Relaxed crystal structures

MoMn2 (P63/mmc), relaxed in r2SCAN:
{"group": "P6_3/mmc", "cell": {"a": 4.901, "c": 7.805}, "sites": [["Mo", "4f", "1/3", "2/3", 0.0741], ["Mn", "2a", 0, 0, 0], ["Mn", "6h", 0.8269, 0.6538, 0.25]]}

Mo2Mn3Ge (P63/mmc), relaxed in r2SCAN:
{"group": "P6_3/mmc", "cell": {"a": 4.844, "c": 7.939}, "sites": [["Mo", "4f", "1/3", "2/3", 0.0705], ["Ge", "2a", 0, 0, 0], ["Mn", "6h", 0.8263, 0.6526, 0.25]]}

Mo2Fe2GeSi (Pmc21), relaxed in r2SCAN:
{"group": "Pmc2_1", "cell": {"a": 3.396, "b": 7.571, "c": 6.308}, "sites": [["Mo", "2a", 0, 0.4188, 0.0377], ["Mo", "2b", 0.5, 0.0901, 0.956], ["Fe", "2a", 0, 0.804, 0.1358], ["Fe", "2b", 0.5, 0.6854, 0.8693], ["Ge", "2a", 0, 0.1132, 0.2573], ["Si", "2b", 0.5, 0.3877, 0.7427]]}

Mo4Fe4GeSi3 (Pmn21), relaxed in PBEsol:
{"group": "Pmn2_1", "cell": {"a": 7.28, "b": 6.869, "c": 6.018}, "sites": [["Mo", "2a", 0, 0.4438, 0.0234], ["Mo", "2a", 0, 0.5774, 0.5377], ["Mo", "4b", 0.2688, 0.0696, 0.9862], ["Fe", "2a", 0, 0.8104, 0.1542], ["Fe", "2a", 0, 0.1954, 0.6548], ["Fe", "4b", 0.2458, 0.687, 0.8672], ["Ge", "2a", 0, 0.1386, 0.2619], ["Si", "2a", 0, 0.8799, 0.7943], ["Si", "4b", 0.251, 0.3711, 0.7386]]}

Mo4Fe4GeSi3 (Pmn21), relaxed in r2SCAN:
{"group": "Pmn2_1", "cell": {"a": 6.773, "b": 7.504, "c": 6.268}, "sites": [["Mo", "2a", 0, 0.4217, 0.0348], ["Mo", "2a", 0, 0.5829, 0.5377], ["Mo", "4b", 0.2523, 0.0834, 0.9594], ["Fe", "2a", 0, 0.809, 0.1313], ["Fe", "2a", 0, 0.1942, 0.6344], ["Fe", "4b", 0.2394, 0.6843, 0.8659], ["Ge", "2a", 0, 0.1208, 0.2576], ["Si", "2a", 0, 0.8903, 0.7566], ["Si", "4b", 0.2509, 0.3826, 0.7421]]}
